Relaxed structures: Cu(001) on Ta-ended TaN(0001) (ε-TaN structure)

The metal film is strained to fit the substrate, and the learned potential PET-MAD placed it. DFT then relaxed the substrate's upper half and the film's two nearest planes, with the rest of the film rigid.

The substrate's slab alone (36 N and 36 Ta atoms), relaxed in r2SCAN+rVV10:
72
Lattice="10.378 0 0 -5.189 8.9876 0 0 0 25.6915" pbc="T T F"
Ta 0 0 5.5
N 1.933 0 5.515
Ta 5.189 0 5.5
N 7.122 0 5.515
N -0.967 1.674 5.515
N 4.222 1.674 5.515
N 1.627 2.819 5.515
N 6.816 2.819 5.515
Ta -2.595 4.494 5.5
N -0.662 4.494 5.515
Ta 2.594 4.494 5.5
N 4.527 4.494 5.515
N -3.561 6.168 5.515
N 1.628 6.168 5.515
N -0.967 7.313 5.515
N 4.222 7.313 5.515
Ta 2.594 1.498 6.701
Ta 7.783 1.498 6.701
Ta 0 2.996 6.701
Ta 5.189 2.996 6.701
Ta 0 5.992 6.701
Ta 5.189 5.992 6.701
Ta -2.595 7.49 6.701
Ta 2.594 7.49 6.701
Ta 0 0 8.281
N 2.038 0 8.281
Ta 5.189 0 8.281
N 7.227 0 8.281
N -1.019 1.765 8.281
N 4.17 1.765 8.281
N 1.576 2.729 8.281
N 6.765 2.729 8.281
Ta -2.595 4.494 8.281
N -0.557 4.494 8.281
Ta 2.595 4.494 8.281
N 4.632 4.494 8.281
N -3.613 6.259 8.281
N 1.576 6.259 8.281
N -1.019 7.223 8.281
N 4.17 7.223 8.281
Ta 2.594 1.498 9.713
Ta 7.783 1.498 9.713
Ta 0 2.995 9.713
Ta 5.189 2.995 9.713
Ta 0 5.992 9.713
Ta 5.189 5.992 9.713
Ta -2.595 7.489 9.713
Ta 2.594 7.489 9.713
Ta 0 0 11.213
N 2.029 0 11.165
Ta 5.189 0 11.213
N 7.218 0 11.165
N -1.015 1.757 11.165
N 4.174 1.757 11.165
N 1.58 2.736 11.166
N 6.769 2.736 11.166
Ta -2.594 4.494 11.213
N -0.565 4.494 11.165
Ta 2.595 4.494 11.213
N 4.624 4.494 11.165
N -3.609 6.251 11.165
N 1.58 6.251 11.165
N -1.015 7.23 11.166
N 4.174 7.23 11.166
Ta 2.595 1.498 12.582
Ta 7.784 1.498 12.582
Ta -0.001 2.997 12.582
Ta 5.188 2.997 12.582
Ta 0 5.992 12.582
Ta 5.19 5.992 12.582
Ta -2.595 7.49 12.582
Ta 2.594 7.49 12.582

The strained film alone (60 Cu atoms), relaxed in r2SCAN+rVV10:
60
Lattice="10.378 0 0 -5.189 8.9876 0 0 0 25.6915" pbc="T T F"
Cu 0.07 1.623 14.819
Cu 3.529 1.623 14.819
Cu 6.989 1.623 14.819
Cu -1.66 3.42 14.819
Cu 1.8 3.42 14.819
Cu 5.259 3.42 14.819
Cu 0.07 5.218 14.819
Cu 3.529 5.218 14.819
Cu 6.989 5.218 14.819
Cu -1.66 7.015 14.819
Cu 1.8 7.015 14.819
Cu 5.259 7.015 14.819
Cu -3.389 8.813 14.819
Cu 0.07 8.813 14.819
Cu 3.529 8.813 14.819
Cu 1.8 1.624 16.585
Cu 5.259 1.624 16.585
Cu 8.719 1.624 16.585
Cu 0.07 3.422 16.585
Cu 3.53 3.422 16.585
Cu 6.989 3.422 16.585
Cu -1.659 5.219 16.585
Cu 1.8 5.219 16.585
Cu 5.259 5.219 16.585
Cu -3.389 7.017 16.585
Cu 0.07 7.017 16.585
Cu 3.53 7.017 16.585
Cu -1.659 8.814 16.585
Cu 1.8 8.814 16.585
Cu 5.259 8.814 16.585
Cu 0.071 1.625 18.422
Cu 3.53 1.625 18.422
Cu 6.989 1.625 18.422
Cu -1.659 3.423 18.422
Cu 1.8 3.423 18.422
Cu 5.259 3.423 18.422
Cu 0.071 5.22 18.422
Cu 3.53 5.22 18.422
Cu 6.989 5.22 18.422
Cu -1.659 7.018 18.422
Cu 1.8 7.018 18.422
Cu 5.259 7.018 18.422
Cu -3.389 8.815 18.422
Cu 0.07 8.815 18.422
Cu 3.53 8.815 18.422
Cu 1.8 1.625 20.202
Cu 5.259 1.625 20.202
Cu 8.719 1.625 20.202
Cu 0.07 3.423 20.202
Cu 3.53 3.423 20.202
Cu 6.989 3.423 20.202
Cu -1.659 5.22 20.202
Cu 1.8 5.22 20.202
Cu 5.259 5.22 20.202
Cu -3.389 7.018 20.202
Cu 0.07 7.018 20.202
Cu 3.53 7.018 20.202
Cu -1.659 8.815 20.202
Cu 1.8 8.815 20.202
Cu 5.259 8.815 20.202
